Relaxed structures from a DFT study of a Si vacancy near the interface of pseudomorphic Si0.75Ge0.25 on Si(001)

They can include metastable forms and reference structures, such as a clean host or a free molecule. Learned potentials proposed many of the starting structures, and made any amorphous part.

A periodic cell (Ge30Si209, charge +2), relaxed in HSE06:
239
Lattice="12.174 0 0 0 12.174 0 0 0 32.9198" pbc="T T T"
Si 7.914 0.6 0.686
Si 11.564 1.855 0.691
Si 3.038 3.032 0.71
Si 6.68 4.288 0.688
Ge 10.344 5.474 0.715
Si 1.83 6.684 0.708
Si 5.469 7.927 0.703
Ge 9.12 9.136 0.714
Ge 0.63 10.309 0.691
Si 4.269 11.566 0.715
Ge 0.012 0.027 2.087
Si 3.659 1.216 2.08
Ge 7.31 2.444 2.082
Si 10.97 3.632 2.106
Si 2.406 4.85 2.06
Si 6.107 6.111 2.052
Si 9.752 7.31 2.12
Si 1.231 8.478 2.108
Si 4.856 9.738 2.086
Si 8.469 10.98 2.088
Ge 4.25 5.497 3.437
Si 7.912 6.71 3.435
Si 1.865 0.611 3.467
Si 5.469 1.796 3.461
Si 9.165 3.028 3.478
Si 0.604 4.276 3.46
Si 11.583 7.893 3.477
Si 3.04 9.136 3.465
Si 6.668 10.353 3.46
Ge 10.305 11.569 3.498
Si 6.088 0.003 4.838
Si 3.61 7.32 4.841
Si 7.294 8.516 4.788
Si 10.975 9.708 4.828
Si 2.468 10.975 4.823
Si 9.72 1.245 4.897
Ge 1.209 2.435 4.871
Ge 4.869 3.626 4.877
Ge 8.533 4.879 4.854
Si 0.005 6.077 4.857
Si 7.886 0.642 6.223
Si 1.823 6.681 6.225
Ge 5.48 7.882 6.205
Ge 9.135 9.077 6.201
Ge 0.622 10.369 6.222
Si 4.262 11.618 6.2
Si 11.534 1.825 6.274
Si 3.031 3.049 6.287
Si 6.708 4.251 6.264
Si 10.384 5.463 6.253
Si 0.002 0.029 7.646
Si 3.657 1.225 7.621
Si 7.303 2.439 7.622
Si 10.957 3.65 7.642
Si 2.428 4.877 7.625
Si 6.078 6.049 7.627
Si 9.721 7.245 7.619
Si 1.209 8.498 7.581
Ge 4.884 9.789 7.598
Ge 8.541 10.976 7.612
Si 1.837 0.63 8.992
Si 5.477 1.856 8.982
Si 9.124 3.029 8.999
Si 0.614 4.265 9.001
Si 4.261 5.44 8.992
Si 7.902 6.645 8.973
Ge 11.555 7.915 9.001
Ge 3.008 9.144 8.998
Si 6.714 10.357 9.003
Si 10.377 11.575 9.024
Ge 6.122 0.031 10.381
Si 9.731 1.211 10.368
Si 1.256 2.453 10.359
Si 4.865 3.641 10.388
Si 8.48 4.842 10.355
Si 0.027 6.075 10.382
Ge 3.659 7.267 10.407
Ge 7.316 8.501 10.375
Si 10.953 9.762 10.41
Si 2.379 10.984 10.375
Ge 11.592 1.794 11.743
Ge 10.318 5.509 11.729
Si 7.955 0.634 11.795
Si 3.045 3.048 11.765
Si 6.684 4.257 11.759
Si 1.811 6.668 11.79
Si 5.501 7.869 11.797
Si 9.136 9.163 11.776
Si 0.608 10.341 11.767
Ge 4.225 11.577 11.767
Si 7.324 2.462 13.136
Si 2.451 4.862 13.148
Si 9.695 7.339 13.134
Si 1.241 8.522 13.117
Si 3.608 1.231 13.158
Ge 10.956 3.659 13.17
Si 6.089 6.064 13.167
Ge 4.889 9.706 13.19
Si 8.528 10.97 13.153
Si 0.01 12.13 13.161
Si 1.818 0.56 14.529
Ge 5.476 1.83 14.527
Si 9.102 3.083 14.547
Si 0.652 4.247 14.513
Si 4.256 5.476 14.539
Si 7.91 6.705 14.53
Ge 11.554 7.946 14.501
Si 10.349 11.562 14.511
Si 3.014 9.1 14.553
Si 6.742 10.358 14.566
Ge 9.713 1.22 15.909
Ge 1.234 2.415 15.918
Si 4.877 3.682 15.923
Si 8.511 4.906 15.919
Ge 0.023 6.068 15.908
Si 3.654 7.306 15.916
Si 7.316 8.51 15.916
Si 10.939 9.772 15.908
Si 2.433 10.921 15.914
Si 6.08 12.151 15.925
Si 7.872 0.598 17.302
Si 11.555 1.828 17.304
Si 3.083 3.05 17.297
Si 6.707 4.274 17.284
Si 10.363 5.465 17.31
Si 1.838 6.684 17.325
Si 5.482 7.917 17.277
Si 9.154 9.144 17.3
Si 0.567 10.357 17.293
Si 4.242 11.556 17.277
Si 3.662 1.216 18.645
Si 7.296 2.438 18.646
Si 6.111 6.1 18.634
Si 9.727 7.294 18.633
Si 1.246 8.544 18.626
Si 4.843 9.733 18.63
Si 12.172 0.01 18.655
Si 10.947 3.641 18.661
Si 2.473 4.867 18.661
Si 8.486 10.947 18.651
Si 1.824 0.636 20.001
Si 5.479 1.826 20.013
Si 9.127 3.017 20.01
Si 0.608 4.296 19.98
Si 4.292 5.49 20.021
Si 7.941 6.698 20.038
Si 3.017 9.14 20.043
Si 6.665 10.336 20.017
Si 10.342 11.53 19.979
Si 6.085 -0.001 21.37
Si 9.738 1.19 21.379
Si 1.213 2.462 21.376
Si 4.874 3.653 21.372
Si 8.512 4.844 21.372
Si 0 6.079 21.385
Si 3.664 7.31 21.373
Si 7.288 8.519 21.375
Si 10.951 9.758 21.396
Si 2.441 10.991 21.373
Si 7.911 0.596 22.73
Si 11.563 1.827 22.717
Si 3.042 3.057 22.726
Si 6.69 4.255 22.74
Si 10.322 5.505 22.712
Si 1.822 6.741 22.715
Si 5.476 7.914 22.747
Si 9.129 9.091 22.72
Si 0.633 10.328 22.716
Si 4.266 11.576 22.738
Si 12.159 0 24.081
Si 3.65 1.227 24.089
Si 7.305 2.429 24.09
Si 10.968 3.658 24.078
Si 2.414 4.874 24.078
Si 6.085 6.084 24.096
Si 9.734 7.3 24.112
Si 1.219 8.53 24.112
Si 4.869 9.745 24.094
Si 8.537 10.957 24.086
Si 1.826 0.603 25.439
Si 5.477 1.827 25.449
Si 9.129 3.053 25.439
Si 0.603 4.271 25.449
Si 4.248 5.489 25.441
Si 6.703 10.338 25.445
Si 7.904 6.691 25.463
Si 11.563 7.915 25.461
Si 3.051 9.138 25.461
Si 10.351 11.562 25.453
Si 6.091 0 26.803
Si 9.744 1.226 26.806
Si 1.211 2.433 26.802
Si 4.86 3.654 26.8
Si 8.517 4.865 26.815
Si 12.17 6.089 26.82
Si 3.65 7.306 26.813
Si 7.305 8.522 26.816
Si 10.958 9.741 26.82
Si 2.435 10.963 26.813
Si 7.911 0.614 28.164
Si 11.567 1.831 28.171
Si 3.042 3.042 28.163
Si 6.684 4.26 28.168
Si 10.342 5.475 28.175
Si 1.826 6.699 28.173
Si 5.478 7.91 28.169
Si 9.129 9.134 28.176
Si 0.613 10.351 28.173
Si 4.265 11.567 28.169
Si 0.005 0.004 29.529
Si 3.654 1.221 29.53
Si 7.294 2.433 29.53
Si 10.955 3.654 29.54
Si 2.434 4.869 29.526
Si 6.078 6.084 29.529
Si 9.732 7.302 29.529
Si 1.221 8.525 29.533
Si 4.871 9.736 29.524
Si 8.522 10.966 29.531
Si 1.83 0.61 30.892
Si 5.473 1.828 30.901
Si 9.121 3.04 30.89
Si 0.616 4.264 30.892
Si 4.254 5.478 30.897
Si 7.901 6.697 30.884
Si 11.563 7.909 30.879
Si 3.054 9.126 30.89
Si 6.691 10.353 30.886
Si 10.352 11.576 30.886
Si 8.494 4.867 32.237
Si 0.02 6.098 32.245
Si 7.274 8.518 32.24
Si 10.953 9.737 32.22
Si 2.474 10.961 32.24
Si 9.741 1.22 32.258
Si 1.221 2.438 32.254
Si 4.856 3.654 32.264
Si 3.649 7.303 32.265
Si 6.085 12.172 32.258

A periodic cell (Ge30Si209, charge +1, net moment 1 μB), relaxed in HSE06:
239
Lattice="12.174 0 0 0 12.174 0 0 0 32.9198" pbc="T T T"
Si 7.916 0.594 0.683
Si 11.567 1.85 0.688
Si 3.04 3.027 0.706
Si 6.681 4.283 0.684
Ge 10.345 5.469 0.71
Si 1.831 6.679 0.704
Si 5.469 7.921 0.7
Ge 9.121 9.131 0.711
Ge 0.632 10.303 0.687
Si 4.271 11.561 0.711
Si 6.107 6.106 2.05
Ge 0.014 0.022 2.086
Si 3.66 1.212 2.077
Ge 7.311 2.44 2.08
Si 10.971 3.628 2.103
Si 2.407 4.846 2.057
Si 9.753 7.306 2.118
Si 1.232 8.474 2.106
Si 4.857 9.734 2.084
Si 8.47 10.976 2.086
Ge 4.249 5.497 3.436
Si 7.911 6.71 3.434
Si 1.866 0.611 3.467
Si 5.469 1.796 3.46
Si 9.165 3.028 3.476
Si 0.603 4.276 3.459
Si 11.582 7.893 3.476
Si 3.04 9.136 3.465
Si 6.668 10.353 3.46
Ge 10.305 11.569 3.497
Si 6.088 0.004 4.839
Si 3.61 7.321 4.841
Si 7.294 8.517 4.788
Si 10.974 9.709 4.829
Si 2.468 10.976 4.824
Si 9.719 1.246 4.897
Ge 1.208 2.436 4.872
Ge 4.868 3.626 4.878
Ge 8.533 4.879 4.854
Si 0.005 6.078 4.858
Si 7.884 0.646 6.226
Si 1.822 6.686 6.226
Ge 5.479 7.888 6.208
Ge 9.133 9.082 6.204
Ge 0.62 10.374 6.225
Si 4.261 11.623 6.202
Si 11.531 1.831 6.276
Si 3.028 3.054 6.289
Si 6.706 4.256 6.266
Si 10.382 5.468 6.254
Si 12.172 0.035 7.649
Si 3.655 1.231 7.625
Si 7.301 2.445 7.626
Si 10.954 3.657 7.645
Si 2.427 4.884 7.628
Si 6.077 6.055 7.629
Si 9.719 7.25 7.623
Si 1.208 8.503 7.585
Ge 4.883 9.795 7.603
Ge 8.539 10.981 7.617
Si 1.832 0.64 8.995
Si 5.473 1.865 8.987
Si 9.119 3.04 9.004
Si 0.61 4.276 9.004
Si 4.259 5.45 8.996
Si 7.899 6.654 8.979
Ge 11.552 7.924 9.006
Ge 3.005 9.153 9.004
Si 6.71 10.367 9.011
Si 10.374 11.585 9.03
Ge 6.117 0.043 10.39
Si 9.727 1.223 10.374
Si 1.252 2.466 10.363
Si 4.862 3.653 10.393
Si 8.475 4.854 10.364
Si 0.023 6.085 10.388
Ge 3.657 7.277 10.414
Ge 7.312 8.511 10.383
Si 10.95 9.772 10.416
Si 2.374 10.996 10.379
Ge 11.587 1.81 11.748
Ge 10.313 5.523 11.738
Si 7.949 0.653 11.804
Si 3.04 3.065 11.769
Si 6.678 4.272 11.771
Si 1.806 6.682 11.797
Si 5.496 7.881 11.807
Si 9.132 9.176 11.784
Si 0.604 10.354 11.773
Ge 4.216 11.59 11.773
Si 9.69 7.353 13.145
Si 1.234 8.535 13.126
Si 3.603 1.25 13.16
Si 7.324 2.483 13.151
Ge 10.951 3.674 13.18
Si 2.446 4.878 13.156
Si 6.082 6.078 13.184
Ge 4.877 9.72 13.197
Si 8.521 10.988 13.156
Si 0.006 12.148 13.163
Si 1.815 0.58 14.531
Ge 5.469 1.848 14.534
Si 0.648 4.265 14.522
Si 7.905 6.721 14.543
Ge 11.548 7.962 14.514
Si 10.343 11.584 14.511
Si 9.1 3.114 14.567
Si 4.243 5.495 14.556
Si 3.006 9.112 14.565
Si 6.73 10.375 14.565
Ge 9.71 1.242 15.916
Ge 1.232 2.433 15.924
Si 4.875 3.7 15.935
Ge 0.016 6.082 15.923
Si 3.63 7.32 15.944
Si 7.303 8.533 15.916
Si 10.925 9.798 15.907
Si 2.421 10.941 15.915
Si 6.069 12.166 15.928
Si 8.528 4.941 15.952
Si 7.861 0.619 17.301
Si 11.55 1.861 17.312
Si 3.079 3.068 17.308
Si 6.709 4.295 17.291
Si 5.475 7.928 17.284
Si 9.133 9.166 17.289
Si 0.558 10.381 17.287
Si 4.233 11.563 17.281
Si 10.37 5.529 17.36
Si 1.809 6.709 17.36
Si 3.655 1.223 18.65
Si 6.132 6.121 18.648
Si 4.814 9.732 18.639
Si 8.469 10.968 18.642
Si 12.159 0.032 18.65
Si 7.296 2.456 18.65
Si 10.961 3.677 18.679
Si 2.461 4.879 18.68
Si 9.823 7.418 18.691
Si 1.132 8.564 18.661
Si 1.823 0.614 20.006
Si 5.479 1.828 20.013
Si 9.132 3.035 20.011
Si 0.623 4.274 20.027
Si 4.303 5.492 20.022
Si 7.986 6.725 20.029
Si 2.977 9.114 20.038
Si 6.653 10.334 20.013
Si 10.326 11.55 19.974
Si 10.955 9.697 21.262
Si 9.737 1.203 21.373
Si 1.224 2.434 21.374
Si 4.878 3.652 21.375
Si 8.537 4.865 21.373
Si 0.013 6.089 21.376
Si 3.646 7.295 21.379
Si 7.287 8.517 21.372
Si 2.438 10.966 21.369
Si 6.082 12.171 21.367
Si 7.916 0.589 22.722
Si 11.57 1.809 22.718
Si 3.049 3.04 22.73
Si 6.706 4.254 22.729
Si 10.366 5.465 22.721
Si 1.827 6.678 22.734
Si 5.472 7.903 22.737
Si 9.157 9.076 22.678
Si 0.606 10.282 22.669
Si 4.265 11.561 22.733
Si 3.654 1.211 24.086
Si 7.312 2.421 24.084
Si 10.963 3.633 24.087
Si 2.439 4.854 24.096
Si 6.088 6.075 24.09
Si 9.75 7.281 24.083
Si 1.219 8.502 24.084
Si 4.872 9.732 24.087
Si 8.553 10.933 24.057
Si 12.157 12.134 24.05
Si 1.821 0.578 25.421
Si 5.484 1.812 25.442
Si 9.135 3.025 25.445
Si 0.611 4.245 25.447
Si 7.919 6.682 25.443
Si 11.568 7.898 25.446
Si 3.045 9.122 25.443
Si 6.716 10.322 25.426
Si 10.355 11.542 25.44
Si 4.267 5.463 25.451
Si 9.745 1.2 26.804
Si 1.214 2.409 26.793
Si 4.876 3.635 26.806
Si 8.524 4.852 26.803
Si 0.001 6.072 26.808
Si 3.653 7.293 26.8
Si 7.313 8.507 26.803
Si 10.962 9.723 26.808
Si 2.438 10.946 26.801
Si 6.102 12.156 26.791
Si 7.916 0.593 28.162
Si 11.57 1.813 28.166
Si 3.046 3.023 28.155
Si 6.697 4.245 28.167
Si 10.347 5.462 28.165
Si 1.829 6.686 28.163
Si 5.481 7.9 28.156
Si 9.134 9.12 28.168
Si 0.615 10.337 28.164
Si 4.27 11.553 28.155
Si 3.66 1.206 29.522
Si 7.304 2.419 29.527
Si 10.959 3.64 29.531
Si 2.437 4.855 29.516
Si 6.081 6.074 29.52
Si 9.736 7.289 29.522
Si 1.224 8.512 29.525
Si 4.876 9.725 29.515
Si 8.525 10.948 29.529
Si 0.009 12.163 29.524
Si 1.834 0.599 30.886
Si 5.478 1.818 30.895
Si 9.128 3.029 30.887
Si 0.619 4.254 30.884
Si 4.256 5.468 30.888
Si 7.903 6.688 30.878
Si 11.566 7.899 30.873
Si 3.057 9.117 30.882
Si 6.693 10.341 30.883
Si 10.355 11.565 30.882
Si 1.224 2.429 32.248
Si 8.496 4.858 32.231
Si 0.022 6.088 32.239
Si 7.275 8.508 32.237
Si 10.955 9.727 32.216
Si 2.478 10.952 32.235
Si 9.746 1.21 32.256
Si 4.859 3.646 32.257
Si 3.651 7.294 32.259
Si 6.088 12.163 32.254

A periodic cell (Ge30Si209), relaxed in HSE06:
239
Lattice="12.174 0 0 0 12.174 0 0 0 32.9198" pbc="T T T"
Si 7.912 0.599 0.673
Si 11.563 1.855 0.682
Si 3.039 3.031 0.698
Si 6.678 4.288 0.674
Ge 10.342 5.475 0.704
Si 1.831 6.683 0.696
Si 5.468 7.927 0.686
Ge 9.118 9.136 0.701
Ge 0.631 10.308 0.679
Si 4.27 11.566 0.701
Si 6.107 6.112 2.043
Ge 0.013 0.026 2.083
Si 3.661 1.215 2.073
Ge 7.309 2.445 2.075
Si 10.969 3.632 2.102
Si 2.408 4.85 2.054
Si 9.751 7.311 2.115
Si 1.232 8.477 2.103
Si 4.856 9.738 2.077
Si 8.467 10.98 2.082
Ge 4.251 5.499 3.437
Si 7.91 6.711 3.435
Si 1.867 0.611 3.467
Si 5.469 1.796 3.461
Si 9.163 3.029 3.477
Si 0.604 4.276 3.459
Si 11.582 7.894 3.476
Si 3.041 9.136 3.465
Si 6.666 10.352 3.46
Ge 10.303 11.569 3.497
Si 6.088 0.003 4.845
Si 3.612 7.321 4.848
Si 7.293 8.516 4.795
Si 10.974 9.709 4.833
Si 2.47 10.976 4.829
Si 9.718 1.246 4.902
Ge 1.211 2.436 4.877
Ge 4.87 3.626 4.884
Ge 8.531 4.879 4.859
Si 0.006 6.077 4.862
Si 7.884 0.644 6.236
Si 1.824 6.681 6.236
Ge 5.48 7.884 6.223
Ge 9.134 9.08 6.213
Ge 0.622 10.369 6.232
Si 4.262 11.619 6.214
Si 11.533 1.826 6.283
Si 3.032 3.049 6.3
Si 6.708 4.252 6.279
Si 10.383 5.464 6.263
Si 3.659 1.225 7.642
Si 7.302 2.441 7.643
Si 2.429 4.877 7.643
Si 6.076 6.048 7.649
Si 9.72 7.247 7.633
Si 1.211 8.497 7.596
Ge 4.886 9.792 7.623
Ge 8.54 10.979 7.631
Si 0.002 0.03 7.66
Si 10.957 3.651 7.656
Si 1.834 0.63 9.013
Si 5.477 1.856 9.012
Si 9.126 3.031 9.021
Si 0.612 4.264 9.022
Si 4.259 5.435 9.022
Si 7.902 6.65 8.997
Ge 11.555 7.916 9.019
Ge 3.007 9.141 9.023
Si 6.716 10.365 9.035
Si 10.379 11.578 9.046
Ge 6.129 0.04 10.426
Si 9.737 1.214 10.397
Si 1.25 2.453 10.387
Si 4.857 3.635 10.429
Si 8.484 4.846 10.379
Si 0.026 6.076 10.406
Ge 3.66 7.265 10.441
Ge 7.316 8.505 10.408
Si 10.954 9.763 10.433
Si 2.376 10.985 10.4
Si 7.974 0.647 11.843
Ge 11.593 1.796 11.785
Si 3.027 3.039 11.811
Si 6.689 4.26 11.787
Ge 10.319 5.514 11.762
Si 1.804 6.669 11.823
Si 5.5 7.871 11.834
Si 9.142 9.165 11.81
Si 0.607 10.338 11.797
Ge 4.22 11.575 11.796
Si 3.585 1.212 13.205
Si 7.349 2.486 13.185
Ge 10.958 3.669 13.212
Si 2.436 4.865 13.191
Si 6.103 6.062 13.201
Si 9.704 7.344 13.175
Si 1.231 8.52 13.158
Ge 4.875 9.71 13.227
Si 8.543 10.971 13.196
Si 0.009 12.122 13.201
Ge 5.477 1.831 14.533
Si 1.804 0.51 14.602
Si 9.117 3.139 14.624
Si 0.638 4.262 14.576
Si 4.26 5.476 14.558
Si 7.919 6.712 14.571
Ge 11.554 7.947 14.562
Si 3.005 9.094 14.595
Si 6.739 10.36 14.585
Si 10.365 11.551 14.573
Ge 9.715 1.236 15.937
Ge 1.232 2.402 15.945
Si 4.9 3.68 15.93
Si 3.656 7.291 15.94
Si 7.318 8.525 15.941
Si 6.056 12.154 15.932
Si 8.579 4.985 16.035
Ge 0.021 6.084 16.002
Si 10.941 9.759 15.998
Si 2.366 10.848 16.026
Si 7.84 0.636 17.298
Si 11.555 1.829 17.342
Si 3.114 3.012 17.293
Si 6.716 4.303 17.298
Si 5.483 7.918 17.276
Si 9.11 9.165 17.34
Si 4.232 11.527 17.29
Si 1.886 6.666 17.366
Si 10.384 5.652 17.51
Si 0.547 10.177 17.484
Si 2.508 4.813 18.646
Si 6.109 6.118 18.647
Si 4.843 9.714 18.644
Si 8.449 11.003 18.637
Si 3.662 1.186 18.652
Si 7.295 2.467 18.654
Si 10.973 3.687 18.688
Si 12.145 12.139 18.68
Si 9.834 7.61 18.965
Si 1.129 8.231 18.956
Si 1.817 0.599 20.001
Si 5.478 1.826 20.01
Si 9.133 3.054 20.009
Si 0.666 4.277 19.994
Si 4.301 5.482 20.021
Si 7.913 6.753 20.032
Si 3.041 9.083 20.033
Si 6.655 10.342 20.016
Si 10.284 11.548 19.993
Si 0.181 6.325 21.053
Si 10.769 9.5 21.052
Si 8.553 4.909 21.346
Si 2.399 10.924 21.346
Si 9.717 1.213 21.363
Si 1.233 2.436 21.361
Si 4.898 3.655 21.369
Si 3.703 7.298 21.396
Si 7.246 8.531 21.399
Si 6.059 12.17 21.366
Si 10.468 5.622 22.521
Si 0.483 10.205 22.52
Si 7.892 0.611 22.718
Si 11.563 1.826 22.69
Si 3.06 3.04 22.715
Si 6.73 4.276 22.718
Si 1.845 6.698 22.677
Si 9.106 9.131 22.679
Si 4.225 11.553 22.715
Si 5.475 7.913 22.773
Si 10.995 3.736 23.961
Si 9.758 7.31 24.018
Si 1.193 8.518 24.018
Si 12.131 12.09 23.961
Si 3.645 1.208 24.071
Si 7.309 2.445 24.072
Si 2.433 4.867 24.052
Si 6.101 6.08 24.092
Si 4.851 9.748 24.091
Si 8.52 10.96 24.057
Si 1.786 0.563 25.366
Si 5.476 1.826 25.427
Si 9.167 3.09 25.367
Si 0.605 4.268 25.403
Si 4.255 5.479 25.422
Si 7.945 6.69 25.413
Si 11.563 7.914 25.406
Si 3.008 9.137 25.411
Si 6.696 10.346 25.424
Si 10.348 11.562 25.406
Si 9.759 1.246 26.744
Si 1.195 2.411 26.74
Si 6.091 0.001 26.784
Si 4.859 3.65 26.782
Si 8.532 4.867 26.779
Si 12.17 6.089 26.775
Si 3.636 7.309 26.77
Si 7.318 8.517 26.773
Si 10.957 9.739 26.775
Si 2.419 10.959 26.777
Si 7.926 0.627 28.121
Si 11.566 1.83 28.139
Si 3.025 3.027 28.12
Si 6.694 4.258 28.136
Si 10.35 5.476 28.146
Si 1.821 6.696 28.14
Si 5.477 7.91 28.122
Si 9.134 9.136 28.144
Si 0.603 10.348 28.145
Si 4.254 11.566 28.136
Si 0.001 0.003 29.504
Si 3.646 1.219 29.503
Si 7.302 2.434 29.503
Si 10.958 3.653 29.514
Si 2.427 4.86 29.491
Si 6.076 6.085 29.494
Si 9.734 7.303 29.503
Si 1.218 8.523 29.506
Si 4.872 9.734 29.489
Si 8.528 10.973 29.496
Si 1.826 0.609 30.872
Si 5.473 1.827 30.872
Si 9.124 3.041 30.871
Si 0.615 4.262 30.873
Si 4.251 5.473 30.865
Si 7.899 6.698 30.858
Si 11.563 7.908 30.86
Si 3.056 9.123 30.864
Si 6.693 10.357 30.855
Si 10.351 11.577 30.867
Si 9.741 1.221 32.244
Si 1.22 2.436 32.24
Si 4.856 3.653 32.242
Si 8.493 4.869 32.218
Si 0.02 6.097 32.23
Si 3.648 7.299 32.243
Si 7.274 8.521 32.217
Si 10.952 9.737 32.204
Si 2.475 10.959 32.221
Si 6.084 12.172 32.236

A periodic cell (Ge30Si209, net moment 2 μB), relaxed in HSE06:
239
Lattice="12.174 0 0 0 12.174 0 0 0 32.9198" pbc="T T T"
Si 7.914 0.598 0.683
Si 11.563 1.855 0.688
Si 3.036 3.032 0.707
Si 6.678 4.288 0.685
Ge 10.342 5.475 0.711
Si 1.829 6.685 0.705
Si 5.468 7.927 0.702
Ge 9.119 9.134 0.71
Ge 0.629 10.308 0.686
Si 4.269 11.566 0.712
Ge 0.013 0.026 2.086
Si 3.659 1.216 2.078
Ge 7.31 2.444 2.08
Si 10.968 3.632 2.104
Si 2.405 4.85 2.058
Si 6.106 6.11 2.051
Si 9.751 7.309 2.119
Si 1.23 8.478 2.107
Si 4.856 9.739 2.085
Si 8.469 10.979 2.086
Ge 4.248 5.498 3.437
Si 7.91 6.71 3.435
Si 1.865 0.612 3.468
Si 5.468 1.796 3.46
Si 9.164 3.029 3.478
Si 0.602 4.277 3.46
Si 11.581 7.893 3.477
Si 3.039 9.137 3.466
Si 6.668 10.353 3.461
Ge 10.305 11.569 3.498
Si 6.088 0.004 4.84
Si 3.61 7.321 4.842
Si 7.293 8.515 4.789
Si 10.974 9.708 4.831
Si 2.468 10.976 4.825
Si 9.72 1.245 4.898
Ge 1.208 2.436 4.872
Ge 4.868 3.626 4.879
Ge 8.532 4.879 4.856
Si 0.005 6.078 4.86
Si 7.886 0.641 6.226
Si 1.823 6.684 6.228
Ge 5.479 7.884 6.209
Ge 9.133 9.077 6.205
Ge 0.621 10.369 6.226
Si 4.262 11.619 6.203
Si 11.533 1.826 6.278
Si 3.029 3.051 6.29
Si 6.707 4.252 6.267
Si 10.383 5.464 6.256
Si 3.656 1.227 7.624
Si 7.303 2.439 7.625
Si 10.956 3.652 7.647
Si 2.429 4.881 7.63
Si 6.078 6.05 7.631
Si 9.72 7.245 7.625
Si 1.209 8.499 7.588
Ge 4.883 9.789 7.604
Ge 8.538 10.975 7.618
Si 0.001 0.029 7.651
Si 1.837 0.63 8.997
Si 5.476 1.856 8.985
Si 9.122 3.032 9.004
Si 0.614 4.269 9.006
Si 4.262 5.442 9
Si 7.9 6.646 8.982
Ge 11.554 7.916 9.009
Ge 3.007 9.145 9.008
Si 6.711 10.358 9.012
Si 10.375 11.574 9.029
Ge 6.115 0.033 10.389
Si 9.727 1.211 10.37
Si 1.258 2.456 10.361
Si 4.869 3.641 10.393
Si 8.479 4.843 10.365
Si 0.026 6.076 10.392
Ge 3.661 7.269 10.419
Ge 7.313 8.502 10.386
Si 10.953 9.763 10.419
Si 2.38 10.988 10.385
Ge 11.591 1.795 11.738
Ge 10.315 5.511 11.741
Si 7.948 0.641 11.799
Si 3.05 3.045 11.767
Si 6.683 4.26 11.773
Si 1.81 6.669 11.801
Si 5.5 7.871 11.814
Si 9.135 9.165 11.786
Si 0.61 10.34 11.776
Ge 4.225 11.576 11.784
Si 2.459 4.857 13.149
Si 9.694 7.342 13.149
Si 1.241 8.521 13.132
Si 3.606 1.234 13.172
Si 7.326 2.465 13.152
Ge 10.952 3.652 13.172
Si 6.09 6.064 13.186
Ge 4.887 9.707 13.213
Si 8.52 10.978 13.154
Si 0.013 12.139 13.16
Si 1.818 0.552 14.541
Ge 5.476 1.831 14.546
Si 0.658 4.23 14.499
Si 7.908 6.711 14.549
Ge 11.553 7.947 14.518
Si 10.344 11.581 14.496
Si 9.101 3.096 14.564
Si 4.251 5.479 14.554
Si 3.015 9.096 14.574
Si 6.747 10.357 14.582
Ge 9.711 1.226 15.917
Ge 1.234 2.411 15.926
Si 4.885 3.69 15.942
Si 8.541 4.923 15.945
Ge 0.038 6.04 15.891
Si 3.641 7.296 15.945
Si 7.331 8.52 15.945
Si 10.925 9.803 15.89
Si 2.403 10.911 15.935
Si 6.071 12.145 15.944
Si 7.869 0.597 17.313
Si 11.555 1.829 17.318
Si 3.084 3.053 17.308
Si 6.722 4.294 17.295
Si 10.387 5.51 17.325
Si 1.813 6.697 17.333
Si 5.483 7.918 17.289
Si 9.18 9.137 17.307
Si 0.545 10.322 17.301
Si 4.225 11.537 17.288
Si 3.65 1.205 18.65
Si 7.306 2.45 18.651
Si 10.976 3.665 18.663
Si 2.484 4.879 18.665
Si 6.213 6.142 18.661
Si 10.12 7.441 18.683
Si 0.85 8.4 18.67
Si 4.74 9.691 18.657
Si 8.472 10.938 18.656
Si 12.141 12.162 18.656
Si 1.809 0.595 20.003
Si 5.478 1.826 20.008
Si 9.139 3.057 20.011
Si 0.64 4.268 20.015
Si 4.337 5.506 20.008
Si 8.134 6.782 19.994
Si 2.822 9.054 19.993
Si 6.618 10.318 20.003
Si 10.308 11.557 20.014
Si 9.728 1.224 21.37
Si 1.22 2.425 21.367
Si 4.88 3.659 21.364
Si 8.55 4.899 21.357
Si 0.013 6.076 21.36
Si 3.628 7.303 21.356
Si 7.32 8.525 21.36
Si 10.931 9.749 21.36
Si 2.4 10.933 21.356
Si 6.075 12.166 21.361
Si 7.905 0.603 22.723
Si 11.562 1.825 22.724
Si 3.045 3.048 22.719
Si 6.71 4.276 22.71
Si 10.366 5.486 22.722
Si 1.818 6.69 22.724
Si 5.474 7.913 22.701
Si 9.13 9.139 22.729
Si 0.582 10.339 22.719
Si 4.243 11.552 22.708
Si 12.163 -0.001 24.086
Si 3.646 1.212 24.071
Si 7.306 2.441 24.073
Si 10.96 3.652 24.087
Si 2.428 4.864 24.087
Si 6.079 6.091 24.073
Si 9.739 7.307 24.08
Si 1.21 8.521 24.079
Si 4.871 9.737 24.072
Si 8.521 10.964 24.094
Si 1.822 0.611 25.439
Si 5.475 1.825 25.429
Si 9.128 3.041 25.442
Si 0.607 4.26 25.45
Si 4.259 5.477 25.44
Si 7.909 6.696 25.436
Si 11.562 7.914 25.445
Si 3.042 9.131 25.433
Si 6.69 10.348 25.443
Si 10.344 11.57 25.453
Si 6.082 0.003 26.799
Si 9.736 1.221 26.813
Si 1.216 2.434 26.808
Si 4.867 3.648 26.797
Si 8.514 4.867 26.799
Si 12.169 6.088 26.807
Si 3.649 7.305 26.795
Si 7.303 8.521 26.799
Si 10.956 9.74 26.807
Si 2.436 10.958 26.796
Si 7.905 0.608 28.165
Si 11.565 1.83 28.17
Si 3.045 3.045 28.163
Si 6.689 4.255 28.162
Si 10.34 5.474 28.162
Si 1.826 6.699 28.161
Si 5.476 7.91 28.155
Si 9.127 9.132 28.164
Si 0.612 10.35 28.16
Si 4.257 11.569 28.163
Si 0.005 0.001 29.523
Si 3.651 1.221 29.528
Si 7.296 2.431 29.528
Si 10.954 3.655 29.533
Si 2.436 4.874 29.521
Si 6.076 6.083 29.519
Si 9.73 7.3 29.519
Si 1.221 8.525 29.523
Si 4.871 9.736 29.514
Si 8.518 10.959 29.526
Si 1.827 0.61 30.889
Si 5.472 1.827 30.898
Si 9.122 3.039 30.888
Si 0.615 4.266 30.885
Si 4.254 5.48 30.892
Si 7.899 6.695 30.876
Si 11.562 7.908 30.87
Si 3.054 9.126 30.882
Si 6.689 10.349 30.882
Si 10.35 11.573 30.879
Si 1.219 2.439 32.249
Si 8.492 4.866 32.232
Si 0.019 6.099 32.24
Si 7.272 8.514 32.236
Si 10.952 9.735 32.214
Si 2.475 10.961 32.235
Si 9.742 1.218 32.255
Si 4.854 3.654 32.259
Si 3.649 7.305 32.261
Si 6.085 12.17 32.254
